Relaxed structures: R-3c LaAlO3(10-11) on P63/mmc WS2(0001)

2 cells of LaAlO3(10-11) on 6 of WS2(0001), with [1-210] along [1-100]; the film is strained by +2.8% and +2.5% in the plane and −0.9% along its normal. The learned potential PET-MAD placed the film on the substrate, for up to three pairs of terminations. DFT then relaxed up to 6 Å on each side of the interface, with the rest of the substrate held and the rest of the film rigid, and the same atoms of each slab alone.

The interface (18 Al, 18 La, 54 O, 48 S and 24 W atoms), relaxed in r2SCAN+rVV10:
162
Lattice="0 5.4861 0 -9.5022 0 0 0 0 57.6" pbc="T T F"
S -7.917 0.913 6.742
S -4.75 0.913 6.742
S -1.582 0.913 6.742
S -9.501 3.656 6.742
S -6.334 3.656 6.742
S -3.166 3.656 6.742
W -6.335 1.827 8.303
W -3.168 1.827 8.303
W -0.001 1.827 8.303
W -7.919 4.57 8.303
W -4.752 4.57 8.303
W -1.584 4.57 8.303
S -7.918 0.914 9.866
S -4.751 0.914 9.866
S -1.584 0.914 9.866
S -6.335 3.657 9.866
S -3.167 3.657 9.866
S 0 3.657 9.866
S -6.335 1.829 12.918
S -3.167 1.829 12.918
S 0 1.829 12.918
S -7.918 4.572 12.918
S -4.751 4.572 12.918
S -1.584 4.572 12.918
W -7.918 0.914 14.48
W -4.751 0.914 14.48
W -1.584 0.914 14.48
W -6.335 3.657 14.48
W -3.167 3.657 14.48
W 0 3.657 14.48
S -6.335 1.829 16.042
S -3.167 1.829 16.042
S 0 1.829 16.042
S -7.918 4.572 16.042
S -4.751 4.572 16.042
S -1.584 4.572 16.042
S -7.918 0.914 19.128
S -4.751 0.914 19.128
S -1.584 0.914 19.128
S -6.335 3.657 19.128
S -3.167 3.657 19.128
S 0 3.657 19.128
W -6.335 1.829 20.69
W -3.167 1.829 20.69
W 0 1.829 20.69
W -7.918 4.572 20.69
W -4.751 4.572 20.69
W -1.584 4.572 20.69
S -7.918 0.914 22.252
S -4.751 0.914 22.252
S -1.584 0.914 22.252
S -6.335 3.657 22.252
S -3.167 3.657 22.252
S 0 3.657 22.252
S -6.343 0.002 25.372
S -3.153 0.008 25.389
S -0.009 0.001 25.392
S -7.933 2.748 25.373
S -4.74 2.749 25.374
S -1.579 2.751 25.394
W -6.343 1.843 26.922
W -7.928 4.568 26.944
W -4.748 4.583 26.926
W -3.158 1.836 26.951
W 0.001 1.828 26.952
W -1.581 4.572 26.964
S -9.493 0 28.526
S -6.345 0.022 28.471
S -3.174 0.007 28.522
S -7.917 2.743 28.509
S -4.759 2.746 28.479
S -1.577 2.741 28.528
O -7.683 4.46 30.989
La -5.412 4.247 31.204
O -5.47 1.758 31.497
O -3.209 3.251 31.558
Al -3.861 1.778 32.432
Al -8.414 4.27 32.511
O -4.481 0.012 33.131
O -9.268 2.886 33.183
La -2.211 4.301 33.329
O -9.198 0.112 33.402
O -2.25 1.364 33.35
La -6.876 1.545 33.374
O -6.852 4.145 33.437
O -4.559 2.784 33.759
Al -0.577 1.568 34.292
Al -5.297 4.315 34.51
O -6.088 0.364 35.358
O -1.393 3.027 35.356
O -8.473 1.741 35.502
O -1.266 0.28 35.644
La -3.659 1.529 35.586
La -8.511 4.282 35.586
O -3.712 4.516 35.552
O -6.116 3.128 35.761
Al -6.881 1.592 36.608
Al -2.127 4.311 36.595
O -7.719 0.105 37.554
O -2.968 2.848 37.554
O -5.296 1.389 37.703
La -0.541 1.579 37.699
O -0.544 4.132 37.703
La -5.292 4.322 37.699
O -2.872 0.105 37.836
O -7.623 2.849 37.836
Al -3.706 1.568 38.779
Al -8.457 4.311 38.779
O -9.283 0.289 39.725
O -4.532 3.032 39.725
La -6.873 1.555 39.861
O -2.111 1.748 39.852
La -2.122 4.298 39.861
O -6.862 4.491 39.852
O -4.442 0.289 40.004
O -9.194 3.032 40.004
Al -0.534 1.568 40.942
Al -5.285 4.311 40.942
O -1.376 0.105 41.88
O -6.127 2.848 41.88
O -8.455 1.389 42.029
La -3.7 1.579 42.025
O -3.704 4.132 42.029
La -8.451 4.322 42.025
O -6.031 0.105 42.162
O -1.28 2.849 42.162
Al -6.865 1.568 43.105
Al -2.114 4.311 43.105
O -2.941 0.289 44.05
O -7.692 3.032 44.05
La -0.531 1.555 44.187
O -5.271 1.748 44.177
La -5.282 4.298 44.187
O -0.519 4.491 44.177
O -7.602 0.289 44.33
O -2.851 3.032 44.33
Al -3.693 1.577 45.288
Al -8.442 4.295 45.269
O -9.191 2.761 46.129
O -4.556 0.132 46.242
O -2.111 1.375 46.324
La -6.807 1.606 46.287
La -2.182 4.361 46.293
O -6.851 4.156 46.374
O -9.239 0.044 46.509
O -4.427 2.874 46.507
Al -0.531 1.568 47.365
Al -5.249 4.322 47.591
O -1.263 3.104 48.114
O -6.147 0.273 48.494
O -8.493 1.727 48.469
La -8.46 4.336 48.475
O -3.577 4.52 48.531
La -3.615 1.594 48.557
O -6.053 2.98 48.668
O -1.336 0.385 48.75
Al -6.908 1.617 49.379
Al -1.964 4.111 49.444
O -2.611 2.621 50.313
O -0.356 4.112 50.388
La -0.356 1.69 50.641
O -7.639 1.513 50.917

The strained slab of R-3c LaAlO3(10-11) alone (18 Al, 18 La and 54 O atoms), relaxed in r2SCAN+rVV10:
90
Lattice="0 5.4861 0 -9.5022 0 0 0 0 33.6" pbc="T T F"
O -4.588 1.431 6.86
La -5.076 4.769 6.915
O -7.357 5.206 7.245
O -3.016 3.651 7.426
Al -3.558 2.091 8.102
Al -8.331 4.397 8.431
O -9.353 3.029 8.918
O -4.692 5.459 9.101
La -6.785 1.479 9.242
O -2.209 1.479 9.162
O -9.193 0.198 9.326
La -2.061 4.503 9.279
O -4.612 2.736 9.417
O -6.966 3.95 9.483
Al -0.513 1.699 10.134
Al -5.302 4.245 10.332
O -1.324 3.072 11.221
O -6.125 0.295 11.272
O -8.403 1.809 11.298
La -3.7 1.555 11.386
O -3.668 4.484 11.363
O -1.275 0.343 11.506
La -8.471 4.303 11.466
O -5.944 3.033 11.64
Al -6.85 1.588 12.471
Al -2.121 4.324 12.463
O -7.714 0.112 13.411
O -2.963 2.855 13.411
O -5.29 1.396 13.56
La -0.536 1.587 13.557
O -0.539 4.139 13.56
La -5.287 4.33 13.557
O -2.867 0.113 13.694
O -7.618 2.856 13.694
Al -3.7 1.575 14.637
Al -8.451 4.318 14.637
O -9.278 0.296 15.582
O -4.527 3.039 15.582
La -6.868 1.563 15.719
O -2.106 1.755 15.709
La -2.117 4.306 15.719
O -6.857 4.498 15.709
O -4.437 0.297 15.862
O -9.188 3.04 15.862
Al -0.529 1.575 16.799
Al -5.28 4.318 16.799
O -1.371 0.112 17.737
O -6.122 2.855 17.737
O -8.45 1.396 17.886
La -3.695 1.587 17.882
O -3.699 4.139 17.886
La -8.446 4.33 17.882
O -6.026 0.113 18.019
O -1.275 2.856 18.019
Al -6.86 1.575 18.962
Al -2.108 4.318 18.962
O -2.935 0.296 19.908
O -7.686 3.039 19.908
La -0.525 1.563 20.044
O -5.265 1.755 20.035
La -5.276 4.306 20.044
O -0.514 4.498 20.035
O -7.597 0.297 20.187
O -2.845 3.04 20.187
Al -3.688 1.584 21.146
Al -8.437 4.302 21.127
O -9.186 2.768 21.986
O -4.551 0.139 22.1
La -6.802 1.613 22.145
O -2.106 1.382 22.181
O -6.846 4.164 22.231
La -2.177 4.368 22.15
O -9.234 0.051 22.366
O -4.422 2.882 22.364
Al -0.526 1.575 23.222
Al -5.244 4.329 23.448
O -1.258 3.111 23.971
O -8.487 1.735 24.326
La -8.455 4.343 24.333
O -6.141 0.281 24.351
La -3.61 1.601 24.415
O -3.572 4.528 24.388
O -6.047 2.987 24.525
O -1.331 0.392 24.608
Al -6.902 1.624 25.237
Al -1.959 4.118 25.301
O -2.605 2.628 26.171
O -0.351 4.119 26.245
La -0.351 1.698 26.499
O -7.634 1.52 26.774

The interface (18 Al, 18 La, 54 O, 48 S and 24 W atoms), relaxed in r2SCAN+rVV10:
162
Lattice="0 5.4861 0 -9.5022 0 0 0 0 57.6" pbc="T T F"
S -7.917 0.913 6.751
S -4.75 0.913 6.751
S -1.582 0.913 6.751
S -9.501 3.656 6.751
S -6.334 3.656 6.751
S -3.166 3.656 6.751
W -6.335 1.827 8.312
W -3.168 1.827 8.312
W -0.001 1.827 8.312
W -7.919 4.57 8.312
W -4.752 4.57 8.312
W -1.584 4.57 8.312
S -7.918 0.914 9.875
S -4.751 0.914 9.875
S -1.584 0.914 9.875
S -6.335 3.657 9.875
S -3.167 3.657 9.875
S 0 3.657 9.875
S -6.335 1.829 12.927
S -3.167 1.829 12.927
S 0 1.829 12.927
S -7.918 4.572 12.927
S -4.751 4.572 12.927
S -1.584 4.572 12.927
W -7.918 0.914 14.489
W -4.751 0.914 14.489
W -1.584 0.914 14.489
W -6.335 3.657 14.489
W -3.167 3.657 14.489
W 0 3.657 14.489
S -6.335 1.829 16.051
S -3.167 1.829 16.051
S 0 1.829 16.051
S -7.918 4.572 16.051
S -4.751 4.572 16.051
S -1.584 4.572 16.051
S -7.918 0.914 19.137
S -4.751 0.914 19.137
S -1.584 0.914 19.137
S -6.335 3.657 19.137
S -3.167 3.657 19.137
S 0 3.657 19.137
W -6.335 1.829 20.699
W -3.167 1.829 20.699
W 0 1.829 20.699
W -7.918 4.572 20.699
W -4.751 4.572 20.699
W -1.584 4.572 20.699
S -7.918 0.914 22.261
S -4.751 0.914 22.261
S -1.584 0.914 22.261
S -6.335 3.657 22.261
S -3.167 3.657 22.261
S 0 3.657 22.261
S -6.412 1.79 25.395
S -3.255 1.777 25.387
S -0.085 1.786 25.385
S -7.996 4.533 25.387
S -4.837 4.529 25.387
S -1.671 4.527 25.372
W -8.001 0.876 26.946
W -1.673 0.858 26.948
W -3.25 3.61 26.942
W -0.092 3.624 26.942
W -4.831 0.863 26.96
W -6.412 3.62 26.959
S -6.411 1.79 28.521
S -3.246 1.783 28.521
S -0.101 1.796 28.498
S -8.009 4.529 28.506
S -4.823 4.521 28.524
S -1.678 4.519 28.51
O -0.949 0.039 31.193
La -8.245 0.78 31.241
O -8.161 3.126 31.377
O -6.176 5.194 31.472
Al -6.754 3.686 32.372
Al -1.814 0.66 32.534
O -2.839 1.993 33.091
La -5.078 0.649 33.334
La -0.315 3.518 33.331
O -7.186 1.952 33.433
O -5.171 3.6 33.368
O -0.312 1.077 33.462
O -7.746 4.743 33.459
O -2.554 4.811 33.453
Al -3.509 3.385 34.308
Al -8.235 0.723 34.509
O -4.349 2.011 35.395
O -1.904 3.182 35.465
La -6.62 3.409 35.529
O -9.235 4.863 35.464
O -6.665 0.464 35.564
La -1.946 0.699 35.599
O -8.852 2.106 35.647
O -4.194 4.753 35.605
Al -5.088 0.684 36.596
Al -0.322 3.456 36.592
O -5.928 2.147 37.549
O -1.177 4.89 37.549
La -8.252 0.672 37.694
O -3.505 0.863 37.698
La -3.501 3.416 37.694
O -8.256 3.606 37.698
O -1.081 2.147 37.831
O -5.832 4.889 37.831
Al -1.915 0.684 38.774
Al -6.666 3.427 38.774
O -7.493 1.963 39.719
O -2.742 4.706 39.719
O -0.32 0.504 39.846
O -5.072 3.247 39.846
La -5.083 0.697 39.856
La -0.332 3.44 39.856
O -2.652 1.963 39.999
O -7.403 4.706 39.999
Al -8.245 0.684 40.937
Al -3.494 3.427 40.937
O -9.088 2.147 41.874
O -4.337 4.89 41.874
La -1.91 0.672 42.019
O -6.664 0.863 42.023
La -6.661 3.416 42.019
O -1.913 3.606 42.023
O -4.24 2.147 42.156
O -8.992 4.889 42.156
Al -5.074 0.684 43.099
Al -0.323 3.427 43.099
O -1.15 1.963 44.045
O -5.901 4.706 44.045
O -3.48 0.504 44.172
La -8.242 0.697 44.182
O -8.231 3.247 44.172
La -3.491 3.44 44.182
O -5.811 1.963 44.324
O -1.06 4.706 44.324
Al -1.914 0.654 45.247
Al -6.65 3.41 45.272
O -2.841 2.004 46.227
La -0.281 3.412 46.288
O -5.078 3.628 46.295
O -7.559 4.789 46.315
La -5.124 0.699 46.368
O -0.349 0.89 46.403
O -7.382 2.038 46.44
O -2.542 4.75 46.378
Al -3.506 3.405 47.352
Al -8.241 0.695 47.593
La -1.985 0.653 48.395
O -4.454 2.165 48.395
O -1.922 3.121 48.393
O -4.014 4.864 48.413
O -6.568 0.535 48.55
La -6.64 3.37 48.514
O -9.239 4.825 48.496
O -8.887 2.143 48.69
Al -0.414 3.421 49.372
Al -5.056 0.286 49.58
O -5.605 4.233 50.381
O -3.763 0.95 50.601
La -3.456 3.21 50.606
O -1.223 3.593 50.86

The strained slab of R-3c LaAlO3(10-11) alone (18 Al, 18 La and 54 O atoms), relaxed in r2SCAN+rVV10:
90
Lattice="0 5.4861 0 -9.5022 0 0 0 0 33.6" pbc="T T F"
O -1.021 0.162 6.965
La -8.33 0.769 7.088
O -8.173 3.089 7.207
O -6.247 5.204 7.349
Al -6.801 3.677 8.213
Al -1.866 0.617 8.376
O -2.896 1.928 8.994
La -5.149 0.631 9.2
O -5.226 3.544 9.213
O -0.363 1 9.326
O -7.269 1.903 9.309
La -0.347 3.441 9.255
O -7.8 4.685 9.334
O -2.576 4.74 9.29
Al -3.56 3.343 10.16
Al -8.289 0.67 10.373
O -4.41 1.981 11.272
O -1.954 3.139 11.334
O -9.283 4.816 11.342
O -6.72 0.418 11.435
La -6.671 3.36 11.385
La -2.009 0.648 11.452
O -8.92 2.064 11.504
O -4.242 4.721 11.451
Al -5.144 0.638 12.461
Al -0.377 3.406 12.469
O -5.983 2.094 13.415
O -1.232 4.837 13.415
La -8.307 0.619 13.56
O -3.56 0.809 13.564
La -3.556 3.362 13.56
O -8.311 3.553 13.564
O -1.136 2.093 13.697
O -5.887 4.836 13.697
Al -1.97 0.63 14.64
Al -6.721 3.374 14.64
O -7.548 1.91 15.585
O -2.797 4.653 15.585
O -0.375 0.45 15.712
La -5.138 0.643 15.722
O -5.126 3.194 15.712
La -0.387 3.386 15.722
O -2.707 1.909 15.865
O -7.458 4.652 15.865
Al -8.3 0.631 16.802
Al -3.549 3.374 16.802
O -9.143 2.094 17.74
O -4.391 4.837 17.74
La -1.964 0.619 17.885
O -6.719 0.809 17.889
La -6.716 3.362 17.885
O -1.968 3.553 17.889
O -4.295 2.093 18.022
O -9.046 4.836 18.022
Al -5.129 0.63 18.965
Al -0.378 3.374 18.965
O -1.205 1.91 19.911
O -5.956 4.653 19.911
O -3.535 0.45 20.037
La -8.297 0.643 20.047
O -8.286 3.194 20.037
La -3.546 3.386 20.047
O -5.866 1.909 20.19
O -1.115 4.652 20.19
Al -1.969 0.601 21.113
Al -6.705 3.357 21.137
O -2.896 1.951 22.092
La -5.179 0.646 22.234
La -0.336 3.358 22.154
O -5.133 3.575 22.16
O -7.614 4.735 22.181
O -2.597 4.697 22.244
O -0.404 0.836 22.269
O -7.436 1.984 22.305
Al -3.561 3.352 23.217
Al -8.296 0.641 23.459
La -2.04 0.599 24.261
O -4.509 2.112 24.261
O -1.977 3.067 24.259
O -4.069 4.81 24.279
O -6.623 0.481 24.415
La -6.695 3.316 24.379
O -9.294 4.771 24.362
O -8.942 2.089 24.556
Al -0.469 3.368 25.238
Al -5.111 0.233 25.446
O -5.659 4.179 26.247
O -3.817 0.897 26.467
La -3.511 3.156 26.472
O -1.278 3.54 26.726
